Relaxed structures from a DFT study of these cases:
- a Ga vacancy near the interface of amorphous Al2O3 on amorphous InGa3Zn2O8
- a Ga vacancy with added 2 H near the interface of amorphous Al2O3 on amorphous InGa3Zn2O8

They can include metastable forms and reference structures, such as a clean host or a free molecule. Learned potentials proposed many of the starting structures, and made any amorphous part.

A periodic cell (Al52Ga29H2In10O158Zn20, net moment 1 μB), relaxed in r2SCAN:
271
Lattice="11 0 0 0 11 0 0 0 25.3497" pbc="T T T"
Ga 8.373 3.894 0.22
O 7.874 9.367 0.224
O 0.283 9.9 0.276
In 2.498 3.889 0.458
Zn 7.595 0.339 0.74
Zn 3.595 0.658 0.692
O 5.601 7.165 0.748
Ga 9.585 9.072 0.947
Ga 5.525 5.209 0.992
Ga 3.412 7.325 1.037
O 8.953 5.45 1.148
O 5.756 3.174 1.215
O 3.667 5.454 1.174
O 1.498 7.721 1.211
In 10.985 6.169 1.271
O 8.98 2.803 1.591
O 2.981 2.268 1.682
Zn 10.924 2.851 1.712
O 3.3 10.058 1.707
O 0.348 0.968 1.76
Zn 1.438 9.721 1.909
O 8.983 10.539 2.131
O 6.27 0.331 2.168
O 0.807 4.44 2.327
O 9.862 7.77 2.337
Ga 6.017 2.07 2.629
O 5.991 5.483 2.825
Zn 8.297 6.372 2.784
O 3.91 7.792 2.809
O 7.246 7.976 3.085
Ga 10.278 0.352 3.176
Zn 8.701 3.622 3.287
Ga 5.61 7.267 3.348
Ga 3.84 9.813 3.446
Ga 2.82 1.993 3.469
In 7.281 9.993 3.474
O 0.375 9.807 3.597
O 7.281 2.408 3.926
O 4.643 2.5 3.893
O 0.971 6.688 3.871
Zn 4.787 4.54 3.961
Ga 10.726 8.038 3.964
O 2.845 0.306 4.09
Ga 1.294 4.781 4.099
O 9.995 1.863 4.246
O 8.718 5.199 4.304
Zn 2.8 7.116 4.419
O 5.416 9.747 4.38
O 1.751 2.925 4.583
O 3.119 5.184 4.731
O 8.689 10.668 4.899
O 2.969 8.912 5.071
Zn 1.606 10.337 5.134
Ga 8.296 1.498 5.216
O 5.147 7.21 5.173
Ga 5.466 2.395 5.611
O 5.913 4.203 5.645
O 10.016 7.95 5.621
Zn 10.742 2.847 5.832
O 0.536 4.666 5.845
Ga 4.664 8.862 5.997
O 6.66 1.109 6.147
In 7.834 4.953 6.232
Zn 4.826 5.838 6.423
O 8.779 2.825 6.492
In 2.42 3.862 6.629
Zn 10.758 6.297 6.609
In 9.134 9.536 6.671
O 0.518 10.279 6.659
O 4.023 2.434 6.777
O 4.581 10.45 7.01
O 7.084 9.109 7.114
O 1.402 7.057 7.343
O 0.94 2.361 7.392
O 9.229 5.675 7.515
Ga 6.366 10.773 7.499
O 6.369 5.978 7.611
Ga 0.878 8.723 7.713
Zn 1.542 0.516 7.785
O 3.687 5.111 7.805
O 4.27 8.036 7.823
O 8.733 0.16 8.088
O 10.155 8.811 8.449
Ga 4.446 1.913 8.491
In 8.028 2.196 8.455
O 6.134 1.204 8.728
Zn 2.883 6.747 8.689
In 6.298 7.807 8.726
Ga 3.91 9.784 8.692
O 2.054 9.557 8.809
O 3.179 0.713 8.946
Ga 5.488 4.791 8.937
O 7.154 3.979 9.099
Ga 0.321 2.645 9.167
Zn 8.847 5.088 9.307
O 9.615 3.142 9.524
O 5.62 9.749 9.534
O 0.213 0.782 9.649
O 1.583 3.863 9.647
O 4.5 3.294 9.705
Ga 9.555 10.868 9.779
O 5.091 6.317 9.948
Ga 9.674 7.839 9.925
O 7.907 7.333 9.966
O 10.2 6.156 10.364
Zn 1.857 10.923 10.376
O 2.033 7.034 10.464
Zn 6.289 0.264 10.63
O 8.204 0.941 10.582
Ga 2.987 3.234 10.755
H 5.406 6.434 10.86
O 9.906 9.44 10.988
In 0.965 5.348 11.166
O 3.069 9.751 11.303
O 2.308 1.651 11.442
In 9.048 2.582 11.664
Zn 7.963 6.449 11.747
Ga 2.441 8.142 11.88
O 5.198 1.13 12.002
O 10.975 3.422 11.956
O 2.898 4.553 11.972
O 8.277 4.609 12.097
O 6.108 7.327 12.286
Zn 3.579 0.217 12.476
H 5.123 7.361 12.489
Ga 0.984 1.642 12.778
Ga 10.018 9.116 12.847
O 10.184 1.108 12.924
O 3.638 7.351 13.049
O 8.614 7.882 13.014
O 0.771 8.327 13.002
Zn 4.218 5.097 13.155
Ga 5.957 2.179 13.275
O 0.497 5.65 13.261
O 1.872 0.118 13.47
O 7.803 2.33 13.456
O 5.844 4.018 13.467
Al 10.989 4.047 13.642
Ga 6.894 8.413 13.583
Al 7.782 4.185 13.739
O 6.653 10.186 13.709
O 1.186 2.859 14.124
Al 0.726 7.041 14.246
O 9.803 9.998 14.475
O 9.51 4.003 14.598
Ga 9.567 0.894 14.688
O 7.534 5.67 14.757
Al 3.746 7.546 14.855
O 5.481 1.53 15.008
O 3.385 9.373 15.042
O 4.239 5.75 15.054
O 5.848 7.68 15.056
Al 2 10.516 15.086
Al 6.48 0.032 15.203
O 2.102 6.786 15.259
O 10.404 7.28 15.368
O 3.195 3.463 15.631
Al 5.92 5.833 15.592
Al 8.824 6.515 15.701
O 8.083 0.486 15.853
Al 1.533 2.564 15.859
Al 2.598 5.135 15.865
O 2.325 0.962 16.038
O 10.573 1.889 16.011
Al 10.038 8.978 15.97
Al 4.754 2.807 16.102
O 8.333 8.242 16.072
O 0.753 9.667 16.064
O 0.817 4.309 16.216
Al 9.903 3.608 16.395
O 5.885 4.165 16.422
O 5.807 9.92 16.414
Al 6.649 8.299 16.67
Al 4.138 9.479 16.651
O 9.054 5.231 16.938
O 4.103 7.755 16.939
O 8.178 2.917 16.99
O 6.736 6.426 17.161
Al 7.383 4.455 17.34
Al 8.072 1.255 17.464
O 4.433 1.981 17.61
O 2.694 5.384 17.622
O 3.019 10.24 17.678
O 1.634 2.533 17.831
Al 1.276 9.664 17.769
Al 2.805 1.076 17.892
Al 2.983 7.052 18.105
O 10.255 9.11 18.088
Al 1.238 4.367 18.18
O 6.648 0.652 18.326
O 10.383 3.491 18.259
O 1.492 7.994 18.26
O 6.939 8.608 18.409
O 9.445 0.813 18.495
Al 0.018 1.816 18.527
O 0.975 0.196 18.616
O 0.202 5.759 18.678
Al 7.328 6.891 18.889
Al 10.822 7.466 18.878
Al 9.533 5.053 18.982
O 7.589 4.821 19.072
O 9.081 6.901 19.133
Al 5.246 1.616 19.162
Al 9.543 10.246 19.341
Al 6.486 10.111 19.355
O 3.519 1.006 19.645
O 3.593 6.867 19.735
O 4.857 9.387 19.701
O 1.957 4.246 19.994
O 6.045 2.962 20.118
O 6.067 6.493 20.081
O 8.047 10.07 20.245
O 0.529 1.89 20.278
Al 1.07 0.156 20.483
Al 6.228 4.751 20.5
O 5.798 0.509 20.611
O 2.255 9.793 20.613
O 9.809 4.662 20.723
Al 3.025 5.499 20.654
O 0.267 7.539 20.688
Al 5.006 7.86 20.668
Al 3.936 10.574 20.663
O 10.556 10.244 20.77
Al 1.421 3.048 21.194
O 4.41 4.641 21.356
Al 6.607 1.863 21.475
Al 0.066 5.726 21.565
Al 1.889 8.273 21.582
O 1.8 6.347 21.693
O 6.33 8.555 21.698
O 3.684 8.158 21.935
Al 7.685 9.556 21.912
O 8.297 2.316 21.978
O 7.23 4.883 22.037
Al 8.855 4.127 22.143
O 2.775 2.447 22.227
O 1.089 0.393 22.285
O 0.603 4.058 22.387
O 4.014 10.939 22.489
Al 10.707 10.18 22.615
Al 4.188 3.439 22.661
O 9.187 9.054 22.729
O 5.686 2.508 22.84
O 9.883 6.085 22.788
O 7.169 0.07 22.877
Al 2.569 0.833 23.047
O 0.917 8.835 23.049
Al 8.483 1.307 23.467
Al 6.641 5.76 23.477
O 5.054 6.34 23.464
Al 4.302 7.878 23.535
Al 9.306 7.485 23.59
Al 5.451 10.778 23.562
O 10.01 0.469 23.871
O 9.329 3.779 23.904
Al 0.097 3.981 24.058
O 7.64 7.104 24.075
O 5.436 9.128 24.206
O 4.072 3.502 24.424
O 2.153 0.564 24.701
O 2.941 7.976 24.65
Al 5.736 2.61 24.773
O 6.693 4.558 24.841
Al 1.125 8.385 24.811
O 5.15 0.881 24.895
O 7.573 1.916 24.863
O 0.969 5.176 24.997
O 10.341 7.708 25.01
O 0.542 2.601 25.073
Al 6.65 8.19 25.12
Al 0.445 0.755 25.242

A periodic cell (Al52Ga29H2In10O158Zn20, net moment 1 μB), relaxed in r2SCAN:
271
Lattice="11 0 0 0 11 0 0 0 25.3497" pbc="T T T"
Ga 8.38 3.873 0.232
O 7.88 9.355 0.25
O 0.31 9.892 0.292
In 2.526 3.879 0.437
Zn 7.591 0.327 0.704
Zn 3.627 0.638 0.688
O 5.623 7.168 0.776
Ga 9.606 9.064 0.938
Ga 5.546 5.204 0.991
Ga 3.438 7.317 1.046
O 5.787 3.164 1.221
O 3.688 5.443 1.18
O 8.958 5.432 1.161
In 10.986 6.163 1.246
O 1.517 7.704 1.219
O 8.995 2.782 1.611
O 3.007 2.263 1.676
Zn 10.94 2.865 1.695
O 3.328 10.06 1.744
O 0.386 0.981 1.768
Zn 1.471 9.682 1.914
O 9.015 10.529 2.139
O 6.287 0.32 2.151
O 0.797 4.46 2.344
O 9.875 7.759 2.334
Ga 6.022 2.051 2.631
O 5.99 5.456 2.839
Zn 8.316 6.332 2.796
O 3.928 7.777 2.835
O 7.273 7.934 3.129
Ga 10.32 0.351 3.158
Zn 8.703 3.555 3.315
Ga 5.627 7.238 3.357
In 7.306 9.965 3.422
Ga 2.813 1.978 3.455
Ga 3.87 9.814 3.484
O 0.401 9.799 3.609
O 4.639 2.482 3.892
Zn 4.765 4.51 3.943
O 0.983 6.709 3.925
O 7.256 2.362 3.973
Ga 10.722 8.046 3.961
O 2.864 0.308 4.12
Ga 1.288 4.802 4.104
O 9.966 1.804 4.275
O 8.705 5.142 4.32
Zn 2.807 7.144 4.446
O 5.463 9.759 4.39
O 1.757 2.938 4.567
O 3.132 5.202 4.771
O 8.618 10.608 4.945
O 3.051 8.915 5.119
O 5.21 7.197 5.21
Zn 1.647 10.301 5.155
Ga 8.261 1.43 5.26
Ga 5.448 2.354 5.615
O 9.963 7.924 5.602
O 5.864 4.181 5.666
Zn 10.702 2.836 5.814
O 0.501 4.651 5.836
Ga 4.812 8.877 6.029
In 7.779 4.879 6.22
O 6.638 1.112 6.252
Zn 4.753 5.819 6.401
O 8.762 2.786 6.511
In 2.379 3.815 6.611
Zn 10.672 6.264 6.574
O 0.507 10.295 6.643
In 8.951 9.403 6.657
O 3.983 2.401 6.765
O 6.905 9.001 7.101
O 4.579 10.434 7.067
O 1.284 7.085 7.302
O 0.883 2.367 7.385
O 9.126 5.684 7.494
Ga 6.371 10.732 7.642
O 6.251 5.955 7.657
Ga 0.777 8.756 7.695
Zn 1.481 0.53 7.766
O 3.614 5.103 7.788
O 4.232 7.998 7.903
O 8.513 0.055 8.089
O 10.051 8.847 8.45
Ga 4.38 1.841 8.467
In 7.957 2.176 8.454
Zn 2.744 6.777 8.572
Ga 3.844 9.749 8.708
O 6.068 1.209 8.814
O 3.093 0.658 8.924
Ga 5.348 4.732 8.938
In 6.193 7.748 8.871
O 1.982 9.46 8.857
O 7.073 3.998 8.989
Ga 0.245 2.638 9.161
Zn 8.79 5.124 9.328
O 9.537 3.149 9.513
O 5.609 9.751 9.544
O 0.123 0.75 9.581
O 1.537 3.818 9.646
O 4.406 3.234 9.671
Ga 9.479 10.81 9.741
O 7.913 7.191 9.914
Ga 9.65 7.815 9.942
O 5.139 6.144 10.133
O 10.315 6.159 10.214
Zn 1.772 10.871 10.358
H 4.25 6.254 10.514
O 2.228 6.922 10.482
O 8.179 0.927 10.569
Zn 6.253 0.272 10.694
Ga 2.925 3.167 10.763
O 9.87 9.412 10.985
In 0.974 5.325 11.158
O 3.051 9.738 11.281
O 2.228 1.585 11.415
In 9.028 2.567 11.668
Zn 7.724 6.467 11.774
O 10.948 3.406 11.948
Ga 2.458 8.124 11.88
O 5.136 1.155 12.022
O 2.895 4.504 11.96
O 8.265 4.658 12.046
O 6.169 7.626 12.187
H 5.211 7.46 12.351
Zn 3.54 0.197 12.475
Ga 0.952 1.602 12.795
O 10.153 1.091 12.937
Ga 10.018 9.096 12.861
O 3.669 7.319 13.026
O 8.618 7.883 13.028
O 0.779 8.294 12.958
Zn 4.212 5.15 13.12
O 0.508 5.634 13.242
Ga 5.915 2.224 13.277
O 7.761 2.371 13.399
O 5.832 4.069 13.431
O 1.849 0.085 13.479
Al 10.994 4.032 13.637
Ga 6.933 8.508 13.62
Al 7.783 4.214 13.698
O 6.702 10.28 13.712
O 1.197 2.841 14.105
Al 0.731 7.026 14.231
O 9.843 9.982 14.492
O 9.505 3.988 14.571
Ga 9.606 0.863 14.723
O 7.54 5.69 14.724
Al 3.77 7.549 14.841
O 5.493 1.574 15.019
O 5.863 7.704 15.036
O 3.407 9.374 15.028
O 4.255 5.763 15.052
Al 2.02 10.516 15.107
Al 6.497 0.085 15.222
O 2.118 6.793 15.228
O 10.416 7.279 15.354
O 3.207 3.475 15.62
Al 5.936 5.845 15.582
Al 8.826 6.529 15.685
O 8.109 0.503 15.865
Al 1.552 2.575 15.853
Al 2.611 5.149 15.856
O 2.349 0.975 16.032
O 10.598 1.892 16.009
Al 10.071 8.968 16.001
Al 4.759 2.832 16.122
O 8.348 8.258 16.063
O 0.782 9.665 16.077
O 0.828 4.315 16.181
Al 9.913 3.615 16.384
O 5.903 4.181 16.414
O 5.821 9.936 16.396
Al 4.158 9.479 16.646
Al 6.665 8.315 16.666
O 9.057 5.231 16.905
O 4.12 7.759 16.944
O 8.193 2.921 16.99
O 6.752 6.445 17.141
Al 7.399 4.459 17.335
Al 8.091 1.267 17.48
O 4.446 2.003 17.629
O 2.711 5.392 17.609
O 3.044 10.253 17.667
O 1.656 2.553 17.826
Al 1.302 9.669 17.786
Al 2.82 1.086 17.901
Al 3.002 7.052 18.122
O 10.28 9.125 18.087
O 10.4 3.502 18.244
Al 1.257 4.385 18.181
O 6.659 0.657 18.318
O 1.522 8.004 18.265
O 6.942 8.622 18.402
O 9.467 0.824 18.5
Al 0.038 1.831 18.529
O 1.005 0.214 18.611
O 0.211 5.78 18.608
Al 7.341 6.904 18.877
Al 10.85 7.481 18.928
Al 9.555 5.082 18.962
O 7.603 4.838 19.06
O 9.09 6.915 19.092
Al 5.266 1.621 19.18
Al 9.563 10.253 19.344
Al 6.5 10.125 19.361
O 3.543 0.997 19.655
O 4.875 9.394 19.709
O 3.596 6.863 19.761
O 1.963 4.283 20.01
O 6.077 2.974 20.116
O 6.087 6.51 20.08
O 8.065 10.058 20.239
O 0.558 1.903 20.272
Al 1.084 0.165 20.487
Al 6.261 4.764 20.502
O 5.849 0.524 20.616
O 2.245 9.781 20.606
O 9.857 4.722 20.692
Al 3.041 5.513 20.728
O 0.286 7.525 20.677
Al 5.019 7.866 20.674
Al 3.918 10.549 20.669
O 10.554 10.296 20.779
Al 1.421 3.071 21.199
O 4.458 4.645 21.366
Al 6.661 1.888 21.469
Al 0.129 5.81 21.538
Al 1.865 8.2 21.548
O 6.347 8.573 21.709
O 1.89 6.288 21.843
O 3.697 8.188 21.927
Al 7.714 9.568 21.912
O 8.344 2.353 21.982
O 7.274 4.902 22.037
O 2.786 2.467 22.232
Al 8.946 4.212 22.153
O 1.113 0.397 22.291
O 0.549 4.023 22.385
O 4.036 10.954 22.484
Al 10.734 10.176 22.608
Al 4.218 3.434 22.653
O 9.207 9.053 22.736
O 5.718 2.506 22.84
O 9.889 6.055 22.779
O 7.213 0.08 22.886
Al 2.591 0.845 23.045
O 0.931 8.825 23.049
Al 8.53 1.34 23.461
Al 6.664 5.761 23.474
O 5.086 6.371 23.483
Al 4.306 7.898 23.525
Al 5.483 10.787 23.542
Al 9.329 7.475 23.573
O 10.041 0.472 23.887
O 9.344 3.784 23.938
Al 0.112 3.973 24.061
O 7.667 7.101 24.081
O 5.456 9.138 24.204
O 4.104 3.498 24.421
O 2.183 0.563 24.704
O 2.969 7.993 24.671
Al 5.763 2.609 24.767
O 6.702 4.56 24.847
Al 1.15 8.381 24.801
O 5.185 0.876 24.894
O 7.601 1.926 24.865
O 0.991 5.166 25.001
O 10.359 7.7 25.005
O 0.571 2.599 25.084
Al 6.659 8.182 25.111
Al 0.472 0.75 25.24

A periodic cell (Al52Ga29H2In10O158Zn20, net moment 1 μB), relaxed in r2SCAN:
271
Lattice="11 0 0 0 11 0 0 0 25.3497" pbc="T T T"
Ga 8.375 3.896 0.215
O 7.87 9.367 0.225
O 0.282 9.899 0.275
In 2.497 3.892 0.459
Zn 7.59 0.336 0.743
Zn 3.591 0.669 0.7
O 5.599 7.169 0.746
Ga 9.583 9.076 0.947
Ga 5.527 5.213 0.988
Ga 3.416 7.327 1.033
O 8.951 5.453 1.147
O 5.755 3.18 1.214
O 3.669 5.456 1.174
O 1.5 7.722 1.21
In 10.984 6.171 1.274
O 8.985 2.808 1.587
O 2.978 2.276 1.691
Zn 10.929 2.851 1.713
O 3.297 10.069 1.713
O 0.346 0.968 1.76
Zn 1.437 9.723 1.907
O 8.982 10.542 2.131
O 6.273 0.341 2.179
O 0.805 4.443 2.332
O 9.863 7.775 2.339
Ga 6.027 2.083 2.63
O 5.999 5.495 2.82
Zn 8.295 6.386 2.779
O 3.912 7.8 2.804
O 7.247 7.989 3.086
Ga 10.277 0.356 3.178
Zn 8.71 3.651 3.272
Ga 5.612 7.278 3.346
Ga 3.84 9.827 3.449
Ga 2.826 2.003 3.479
In 7.283 10.004 3.485
O 0.377 9.811 3.596
O 7.296 2.436 3.918
O 4.651 2.515 3.892
O 0.971 6.693 3.87
Zn 4.792 4.557 3.952
Ga 10.726 8.043 3.966
O 2.848 0.317 4.104
Ga 1.294 4.788 4.102
O 10.017 1.876 4.246
O 8.735 5.22 4.298
Zn 2.804 7.121 4.404
O 5.414 9.752 4.386
O 1.759 2.934 4.596
O 3.124 5.192 4.724
O 8.705 10.688 4.893
O 2.959 8.916 5.064
Zn 1.598 10.341 5.134
Ga 8.318 1.524 5.202
O 5.143 7.219 5.172
Ga 5.485 2.426 5.603
O 5.934 4.23 5.634
O 10.028 7.968 5.627
Zn 10.764 2.86 5.844
O 0.552 4.683 5.854
Ga 4.641 8.866 5.996
O 6.672 1.123 6.11
In 7.857 4.972 6.229
Zn 4.845 5.844 6.425
O 8.794 2.846 6.487
In 2.446 3.885 6.625
Zn 10.782 6.321 6.614
In 9.176 9.574 6.677
O 0.518 10.288 6.667
O 4.056 2.463 6.783
O 4.584 10.463 7.001
O 7.125 9.152 7.136
O 0.978 2.388 7.411
O 1.417 7.075 7.373
Ga 6.365 10.804 7.445
O 9.245 5.705 7.509
O 6.387 6 7.609
Ga 0.886 8.738 7.745
Zn 1.564 0.532 7.778
O 3.703 5.13 7.808
O 4.279 8.062 7.817
O 8.818 0.207 8.079
Ga 4.485 1.959 8.5
In 8.072 2.212 8.46
O 10.16 8.822 8.475
O 6.169 1.21 8.704
Zn 2.921 6.766 8.7
In 6.314 7.833 8.715
Ga 3.927 9.811 8.697
O 2.066 9.617 8.796
O 3.219 0.754 8.939
Ga 5.535 4.832 8.957
O 7.199 4.004 9.093
Ga 0.388 2.687 9.191
Zn 8.901 5.097 9.3
O 9.671 3.167 9.514
O 5.618 9.746 9.561
O 0.254 0.825 9.68
O 4.567 3.328 9.72
O 1.66 3.893 9.692
Ga 9.602 10.883 9.774
O 5.102 6.368 9.943
Ga 9.648 7.829 9.94
O 7.887 7.308 9.989
O 10.243 6.163 10.35
Zn 1.923 0.05 10.371
O 2.04 7.097 10.476
Zn 6.334 0.267 10.596
O 8.24 0.965 10.568
Ga 3.081 3.317 10.823
H 5.363 6.514 10.888
O 9.869 9.44 10.984
In 1.021 5.382 11.175
O 3.077 9.823 11.273
O 2.414 1.718 11.494
In 9.138 2.582 11.643
Zn 7.818 6.342 11.736
Ga 2.278 8.3 11.837
O 0.046 3.464 11.947
O 5.301 1.1 12.021
O 3.102 4.689 11.984
O 8.306 4.521 12.115
O 5.954 6.854 12.436
Zn 3.656 0.233 12.501
H 4.436 7.501 12.616
Ga 1.05 1.628 12.793
Ga 9.894 9.098 12.83
O 10.26 1.101 12.85
Zn 4.647 5.188 12.975
O 8.506 7.843 12.958
O 0.709 8.35 12.988
O 3.566 7.643 13.08
Ga 6.087 2.063 13.338
O 0.558 5.664 13.257
O 1.942 0.106 13.478
O 6.001 3.884 13.53
Ga 6.74 8.224 13.515
O 7.962 2.201 13.577
Al 0.042 4.061 13.64
O 6.533 10.019 13.72
Al 7.857 4.139 13.786
O 1.222 2.86 14.12
Al 0.725 7.059 14.242
O 9.725 10.027 14.413
Ga 9.447 0.971 14.585
O 9.556 4.049 14.592
O 7.533 5.638 14.786
Al 3.757 7.554 14.948
O 5.49 1.445 15.029
O 4.245 5.736 14.958
O 5.809 7.642 15.103
O 3.368 9.373 15.123
Al 1.99 10.511 15.107
O 2.11 6.788 15.239
Al 6.45 10.907 15.212
O 10.375 7.298 15.319
O 3.201 3.427 15.647
Al 5.901 5.794 15.602
Al 8.819 6.502 15.712
Al 2.628 5.109 15.806
O 8.044 0.41 15.853
O 10.522 1.89 15.935
Al 1.525 2.552 15.861
Al 9.984 9.009 15.898
O 2.296 0.949 16.061
Al 4.752 2.757 16.103
O 8.323 8.225 16.094
O 0.694 9.678 16.05
O 0.813 4.294 16.203
Al 9.903 3.594 16.385
O 5.855 4.141 16.442
O 5.782 9.869 16.476
Al 6.642 8.262 16.698
Al 4.11 9.464 16.732
O 8.16 2.897 16.949
O 9.053 5.216 16.946
O 4.074 7.723 16.951
O 6.724 6.396 17.176
Al 7.373 4.434 17.339
Al 8.054 1.229 17.436
O 4.415 1.938 17.614
O 2.691 5.365 17.578
O 2.961 10.223 17.716
O 1.608 2.522 17.836
Al 1.203 9.653 17.773
Al 2.773 1.06 17.91
Al 2.945 7.021 18.104
O 10.256 9.111 18.133
Al 1.24 4.361 18.156
O 1.467 7.976 18.241
O 6.641 0.639 18.336
O 10.362 3.476 18.25
O 6.933 8.573 18.437
O 9.427 0.816 18.491
O 0.943 0.196 18.633
Al 10.997 1.814 18.557
O 0.2 5.743 18.675
Al 7.322 6.859 18.904
Al 10.806 7.453 18.881
Al 9.531 5.034 18.98
O 7.583 4.793 19.076
O 9.075 6.874 19.14
Al 5.232 1.594 19.167
Al 6.479 10.094 19.358
Al 9.537 10.257 19.356
O 3.495 0.999 19.662
O 3.575 6.85 19.726
O 4.838 9.376 19.684
O 1.961 4.239 19.986
O 6.03 2.939 20.126
O 6.051 6.467 20.087
O 0.516 1.891 20.298
O 8.038 10.072 20.251
Al 1.06 0.153 20.498
Al 6.215 4.727 20.505
O 5.778 0.486 20.616
O 2.238 9.784 20.622
O 9.807 4.648 20.726
Al 3.02 5.489 20.66
O 0.26 7.524 20.689
Al 4.997 7.848 20.654
Al 3.923 10.56 20.667
O 10.539 10.257 20.791
Al 1.424 3.049 21.195
O 4.403 4.631 21.364
Al 6.598 1.837 21.479
Al 0.06 5.72 21.566
Al 1.879 8.264 21.585
O 1.796 6.341 21.697
O 6.322 8.55 21.679
O 3.68 8.148 21.926
Al 7.677 9.55 21.912
O 8.289 2.304 21.976
O 7.225 4.87 22.037
Al 8.846 4.109 22.138
O 2.772 2.441 22.232
O 1.084 0.387 22.3
O 0.611 4.061 22.389
O 4.005 10.929 22.497
Al 10.699 10.178 22.625
Al 4.185 3.428 22.665
O 9.177 9.051 22.736
O 5.681 2.494 22.845
O 9.883 6.082 22.793
O 7.159 0.068 22.875
Al 2.565 0.829 23.053
O 0.908 8.826 23.052
Al 8.478 1.303 23.47
Al 6.64 5.757 23.472
O 5.053 6.338 23.465
Al 4.301 7.876 23.527
Al 9.305 7.482 23.592
Al 5.443 10.778 23.566
O 10.003 0.467 23.879
O 9.328 3.771 23.898
Al 0.096 3.982 24.057
O 7.637 7.102 24.072
O 5.438 9.125 24.197
O 4.071 3.499 24.428
O 2.942 7.979 24.647
O 2.152 0.567 24.71
Al 5.735 2.607 24.776
O 6.694 4.558 24.839
Al 1.123 8.383 24.812
O 5.149 0.877 24.904
O 7.569 1.913 24.866
O 0.966 5.178 24.999
O 10.337 7.707 25.015
O 0.542 2.603 25.073
Al 6.649 8.19 25.116
Al 0.442 0.757 25.243
